Relaxed surfaces of NiPt3Al6 (P-3m1)

Miller indices refer to the conventional cell with roughly a = 8.3 Å, c = 5.1 Å. A slab's termination, or an adsorbate's site, needn't be the most stable one. Unless it was free, the lattice is the bulk crystal's, which may come from another functional.

A (02-21) slab (36 Al, 6 Ni and 18 Pt atoms), relaxed in RPBE:
60
Lattice="8.4611 0 0 -4.2305 12.6911 0 0 0 22.1851" pbc="T T F"
Al 2.161 4.719 7.518
Al 6.3 4.719 7.518
Al 0 11.163 7.481
Al 4.231 11.246 7.523
Pt 0.001 3.376 7.749
Pt -2.129 9.814 7.706
Pt 2.13 9.814 7.706
Ni 4.231 3.381 7.788
Al 2.11 1.979 7.946
Al 6.352 1.979 7.946
Al 0 8.332 7.924
Al 4.231 8.337 7.984
Pt 4.232 0.715 8.585
Pt -2.137 6.99 8.602
Pt 2.137 6.991 8.603
Ni 0.001 0.735 8.702
Al 0 5.538 9.088
Al 4.231 5.528 9.055
Al -2.148 11.957 9.06
Al 2.15 11.957 9.06
Al 0 2.94 10.236
Al 4.23 2.892 10.178
Al -2.162 9.168 10.167
Al 2.162 9.168 10.167
Pt 2.086 1.44 10.594
Pt 6.375 1.44 10.594
Pt 0 7.722 10.591
Ni 4.23 7.678 10.555
Al 0 0 11.093
Al 4.231 0 11.093
Al -2.115 6.345 11.093
Al 2.115 6.345 11.093
Ni 0 5.012 11.63
Pt 4.23 4.969 11.594
Pt -2.144 11.25 11.591
Pt 2.144 11.25 11.591
Al 4.231 9.75 11.949
Al 2.069 3.522 12.018
Al 6.393 3.522 12.018
Al 0.001 9.799 12.007
Al 2.081 0.733 13.125
Al 6.379 0.733 13.125
Al 0 7.162 13.13
Al 4.23 7.153 13.097
Ni 4.23 11.955 13.483
Pt 2.093 5.699 13.583
Pt 6.367 5.7 13.583
Pt -0.001 11.975 13.6
Al 0 4.353 14.201
Al -2.122 10.711 14.239
Al 2.121 10.711 14.239
Al 4.23 4.358 14.261
Ni 0 9.309 14.398
Pt 4.23 9.314 14.436
Pt 2.1 2.876 14.48
Pt 6.359 2.876 14.479
Al -0.001 1.444 14.662
Al 4.23 1.527 14.704
Al -2.069 7.971 14.667
Al 2.069 7.971 14.667

A (02-21) slab with C added as an adsorbate (36 Al, 1 C, 6 Ni and 18 Pt atoms), relaxed in RPBE with the first 36 atoms held:
61
Lattice="8.4611 0 0 -4.2305 12.6911 0 0 0 22.1851" pbc="T T F"
Al 0 11.163 6.231
Al 2.161 4.719 6.268
Al 6.3 4.719 6.268
Al 4.231 11.246 6.273
Pt 0.001 3.376 6.499
Ni 4.231 3.381 6.538
Pt -2.129 9.814 6.456
Pt 2.13 9.814 6.456
Al 2.11 1.979 6.696
Al 6.352 1.979 6.696
Al 0 8.332 6.674
Al 4.231 8.337 6.734
Pt 4.232 0.715 7.335
Pt -2.137 6.99 7.352
Pt 2.137 6.991 7.353
Ni 0.001 0.735 7.452
Al 0 5.538 7.838
Al 4.231 5.528 7.805
Al -2.148 11.957 7.81
Al 2.15 11.957 7.81
Al 4.23 2.892 8.928
Al -2.162 9.168 8.917
Al 2.162 9.168 8.917
Al 0 2.94 8.986
Pt 2.086 1.44 9.344
Pt 6.375 1.44 9.344
Pt 0 7.722 9.341
Ni 4.23 7.678 9.305
Al 0 0 9.843
Al 4.231 0 9.843
Al -2.115 6.345 9.843
Al 2.115 6.345 9.843
Pt 4.23 4.969 10.344
Pt -2.144 11.25 10.341
Pt 2.144 11.25 10.341
Ni 0 5.012 10.38
Al 4.231 9.749 10.723
Al 0 9.837 10.709
Al 2.076 3.519 10.769
Al 6.388 3.519 10.77
Al 2.086 0.752 11.878
Al 6.375 0.754 11.876
Al -0.001 7.082 11.868
Al 4.232 7.147 11.89
Ni 4.232 11.957 12.222
Pt 2.125 5.674 12.314
Pt 6.337 5.673 12.312
Pt 0.002 12.054 12.327
Al 0.001 4.332 12.932
Al -2.179 10.721 12.945
Al 4.23 4.351 13.049
Al 2.182 10.726 12.951
Pt 2.089 2.876 13.245
Pt 6.372 2.878 13.242
Ni -0.001 9.585 13.167
Pt 4.232 9.249 13.253
Al -0.001 1.426 13.446
Al 4.231 1.555 13.487
Al -2 7.867 13.598
Al 2.004 7.87 13.603
C 0.003 7.9 13.827

A (02-21) slab with C added as an adsorbate (36 Al, 1 C, 6 Ni and 18 Pt atoms), relaxed in RPBE with the first 36 atoms held:
61
Lattice="8.4611 0 0 -4.2305 12.6911 0 0 0 22.1851" pbc="T T F"
Al 0 11.163 6.231
Al 2.161 4.719 6.268
Al 6.3 4.719 6.268
Al 4.231 11.246 6.273
Pt 0.001 3.376 6.499
Ni 4.231 3.381 6.538
Pt -2.129 9.814 6.456
Pt 2.13 9.814 6.456
Al 2.11 1.979 6.696
Al 6.352 1.979 6.696
Al 0 8.332 6.674
Al 4.231 8.337 6.734
Pt 4.232 0.715 7.335
Pt -2.137 6.99 7.352
Pt 2.137 6.991 7.353
Ni 0.001 0.735 7.452
Al 0 5.538 7.838
Al 4.231 5.528 7.805
Al -2.148 11.957 7.81
Al 2.15 11.957 7.81
Al 4.23 2.892 8.928
Al -2.162 9.168 8.917
Al 2.162 9.168 8.917
Al 0 2.94 8.986
Pt 2.086 1.44 9.344
Pt 6.375 1.44 9.344
Pt 0 7.722 9.341
Ni 4.23 7.678 9.305
Al 0 0 9.843
Al 4.231 0 9.843
Al -2.115 6.345 9.843
Al 2.115 6.345 9.843
Pt 4.23 4.969 10.344
Pt -2.144 11.25 10.341
Pt 2.144 11.25 10.341
Ni 0 5.012 10.38
Al 4.234 9.754 10.739
Al 2.073 3.488 10.77
Al 6.397 3.544 10.759
Al 0 9.791 10.796
Al 6.378 0.802 11.826
Al 4.219 7.145 11.824
Al 2.057 0.725 11.895
Al 0.045 7.144 11.877
Ni 4.24 11.992 12.21
Pt 2.088 5.584 12.311
Pt 6.372 5.719 12.337
Pt -0.023 12.008 12.319
Al -0.022 4.313 12.937
Al -2.142 10.618 12.902
Al 4.246 4.327 12.993
Al 2.182 11.065 13.075
Pt 6.352 2.882 13.242
Ni 0.164 9.247 13.236
Pt 4.125 9.24 13.244
Pt 2.093 2.831 13.252
Al -2.068 8.016 13.318
Al -0.023 1.421 13.464
Al 4.236 1.514 13.497
Al 2.145 7.503 13.717
C 1.979 9.368 13.93

A (02-21) slab with O added as an adsorbate (36 Al, 6 Ni, 1 O and 18 Pt atoms), relaxed in RPBE with the first 36 atoms held:
61
Lattice="8.4611 0 0 -4.2305 12.6911 0 0 0 22.1851" pbc="T T F"
Al 0 11.163 6.231
Al 2.161 4.719 6.268
Al 6.3 4.719 6.268
Al 4.231 11.246 6.273
Pt 0.001 3.376 6.499
Ni 4.231 3.381 6.538
Pt -2.129 9.814 6.456
Pt 2.13 9.814 6.456
Al 2.11 1.979 6.696
Al 6.352 1.979 6.696
Al 0 8.332 6.674
Al 4.231 8.337 6.734
Pt 4.232 0.715 7.335
Pt -2.137 6.99 7.352
Pt 2.137 6.991 7.353
Ni 0.001 0.735 7.452
Al 0 5.538 7.838
Al 4.231 5.528 7.805
Al -2.148 11.957 7.81
Al 2.15 11.957 7.81
Al 4.23 2.892 8.928
Al -2.162 9.168 8.917
Al 2.162 9.168 8.917
Al 0 2.94 8.986
Pt 2.086 1.44 9.344
Pt 6.375 1.44 9.344
Pt 0 7.722 9.341
Ni 4.23 7.678 9.305
Al 0 0 9.843
Al 4.231 0 9.843
Al -2.115 6.345 9.843
Al 2.115 6.345 9.843
Pt 4.23 4.969 10.344
Pt -2.144 11.25 10.341
Pt 2.144 11.25 10.341
Ni 0 5.012 10.38
Al 4.24 9.772 10.638
Al 2.071 3.522 10.777
Al 6.392 3.531 10.777
Al 0.035 9.795 10.778
Al 4.18 7.168 11.794
Al 6.372 0.744 11.877
Al 2.041 0.758 11.873
Al -0.01 7.169 11.873
Pt 2.08 5.687 12.33
Pt -0.063 12.003 12.328
Ni 4.216 11.966 12.263
Pt 6.355 5.734 12.365
Al -0.019 4.362 12.959
Al 4.214 4.369 13.019
Al 2.041 10.759 12.996
Pt 4.085 9.337 13.07
Pt 2.081 2.887 13.245
Pt 6.339 2.886 13.236
Ni 0.073 9.295 13.167
Al -2.189 10.819 13.16
Al 2.039 7.951 13.408
Al -0.016 1.447 13.451
Al 4.205 1.531 13.47
Al -2.239 7.933 13.486
O -1.64 9.441 14.252

A (02-21) slab with O added as an adsorbate (36 Al, 6 Ni, 1 O and 18 Pt atoms), relaxed in RPBE with the first 36 atoms held:
61
Lattice="8.4611 0 0 -4.2305 12.6911 0 0 0 22.1851" pbc="T T F"
Al 0 11.163 6.231
Al 2.161 4.719 6.268
Al 6.3 4.719 6.268
Al 4.231 11.246 6.273
Pt 0.001 3.376 6.499
Ni 4.231 3.381 6.538
Pt -2.129 9.814 6.456
Pt 2.13 9.814 6.456
Al 2.11 1.979 6.696
Al 6.352 1.979 6.696
Al 0 8.332 6.674
Al 4.231 8.337 6.734
Pt 4.232 0.715 7.335
Pt -2.137 6.99 7.352
Pt 2.137 6.991 7.353
Ni 0.001 0.735 7.452
Al 0 5.538 7.838
Al 4.231 5.528 7.805
Al -2.148 11.957 7.81
Al 2.15 11.957 7.81
Al 4.23 2.892 8.928
Al -2.162 9.168 8.917
Al 2.162 9.168 8.917
Al 0 2.94 8.986
Pt 2.086 1.44 9.344
Pt 6.375 1.44 9.344
Pt 0 7.722 9.341
Ni 4.23 7.678 9.305
Al 0 0 9.843
Al 4.231 0 9.843
Al -2.115 6.345 9.843
Al 2.115 6.345 9.843
Pt 4.23 4.969 10.344
Pt -2.144 11.25 10.341
Pt 2.144 11.25 10.341
Ni 0 5.012 10.38
Al 2.067 3.538 10.746
Al 4.247 9.73 10.698
Al -0.006 9.818 10.744
Al 6.392 3.514 10.79
Al 4.24 7.143 11.833
Al 6.393 0.743 11.885
Al 2.164 0.77 11.916
Al 0.004 7.194 11.872
Ni 4.076 11.832 12.125
Pt 2.108 5.743 12.334
Pt 6.394 5.695 12.335
Pt -0.009 11.991 12.345
Al 0.038 4.402 12.962
Al 4.294 4.382 13.03
Al 2.062 10.662 12.971
Al -2.199 10.898 13.141
Pt 2.162 2.964 13.191
Ni -0.047 9.34 13.155
Pt 4.224 9.274 13.182
Pt 6.448 2.848 13.265
Al -2.08 7.996 13.415
Al 4.283 1.556 13.479
Al 2.044 7.978 13.461
O -3.12 12.575 13.515
Al 0.127 1.468 13.55
